Relaxed surfaces of HfSiSe (P4/nmm)

Miller indices refer to the conventional cell with roughly a = 3.6 Å, c = 8.3 Å. A slab's termination, or an adsorbate's site, needn't be the most stable one. Unless it was free, the lattice is the bulk crystal's, which may come from another functional.

A (001) slab with H added as an adsorbate (HHf16Se16Si16), relaxed in r2SCAN+rVV10 with the first 24 atoms held:
49
Lattice="7.1737 0 0 0 7.1737 0 0 0 29.6818" pbc="T T F"
Se 2.69 2.69 6.161
Se 6.277 2.69 6.161
Se 2.69 6.277 6.161
Se 6.277 6.277 6.161
Hf 0.897 0.897 7.303
Hf 4.484 0.897 7.303
Hf 0.897 4.484 7.303
Hf 4.484 4.484 7.303
Si 2.69 0.897 9.406
Si 6.277 0.897 9.406
Si 0.897 2.69 9.406
Si 4.484 2.69 9.406
Si 2.69 4.484 9.406
Si 6.277 4.484 9.406
Si 0.897 6.277 9.406
Si 4.484 6.277 9.406
Hf 2.69 2.69 11.527
Hf 6.277 2.69 11.527
Hf 2.69 6.277 11.527
Hf 6.277 6.277 11.527
Se 0.897 0.897 12.552
Se 4.484 0.897 12.552
Se 0.897 4.484 12.552
Se 4.484 4.484 12.552
Se 2.698 6.277 14.647
Se 6.269 6.277 14.647
Se 2.69 2.689 14.651
Se 6.277 2.689 14.651
Hf 0.897 0.882 15.671
Hf 4.484 0.897 15.69
Hf 0.897 4.499 15.669
Hf 4.484 4.482 15.689
Si 0.897 2.691 17.658
Si 2.696 0.893 17.807
Si 6.271 0.893 17.807
Si 4.484 2.69 17.802
Si 2.697 4.486 17.806
Si 6.27 4.486 17.806
Si 0.897 6.276 17.808
Si 4.484 6.277 17.818
H 0.897 2.694 19.242
Hf 2.728 2.689 19.921
Hf 6.239 2.689 19.921
Hf 2.677 6.274 19.91
Hf 6.29 6.274 19.91
Se 0.897 0.878 21.106
Se 4.484 0.889 21.078
Se 0.897 4.5 21.109
Se 4.484 4.487 21.078

A (001) slab with H added as an adsorbate (HHf16Se16Si16), relaxed in r2SCAN+rVV10 with the first 24 atoms held:
49
Lattice="7.1737 0 0 0 7.1737 0 0 0 29.6818" pbc="T T F"
Se 2.69 2.69 6.161
Se 6.277 2.69 6.161
Se 2.69 6.277 6.161
Se 6.277 6.277 6.161
Hf 0.897 0.897 7.303
Hf 4.484 0.897 7.303
Hf 0.897 4.484 7.303
Hf 4.484 4.484 7.303
Si 2.69 0.897 9.406
Si 6.277 0.897 9.406
Si 0.897 2.69 9.406
Si 4.484 2.69 9.406
Si 2.69 4.484 9.406
Si 6.277 4.484 9.406
Si 0.897 6.277 9.406
Si 4.484 6.277 9.406
Hf 2.69 2.69 11.527
Hf 6.277 2.69 11.527
Hf 2.69 6.277 11.527
Hf 6.277 6.277 11.527
Se 0.897 0.897 12.552
Se 4.484 0.897 12.552
Se 0.897 4.484 12.552
Se 4.484 4.484 12.552
Se 2.69 2.69 14.632
Se 6.277 2.69 14.627
Se 2.69 6.277 14.627
Se 6.277 6.277 14.633
Hf 0.899 0.9 15.661
Hf 4.481 0.9 15.661
Hf 0.9 4.481 15.661
Hf 4.481 4.481 15.661
Si 2.69 0.892 17.792
Si 6.277 0.903 17.777
Si 0.891 2.69 17.792
Si 4.489 2.69 17.792
Si 2.69 4.489 17.792
Si 6.277 4.478 17.777
Si 0.902 6.277 17.777
Si 4.478 6.277 17.777
Hf 6.277 2.691 19.923
Hf 2.69 6.278 19.923
Hf 6.277 6.277 19.875
Hf 2.69 2.691 19.98
Se 0.865 0.866 21.023
Se 4.515 0.866 21.023
Se 0.866 4.515 21.023
Se 4.515 4.515 21.023
H 2.69 2.69 21.817
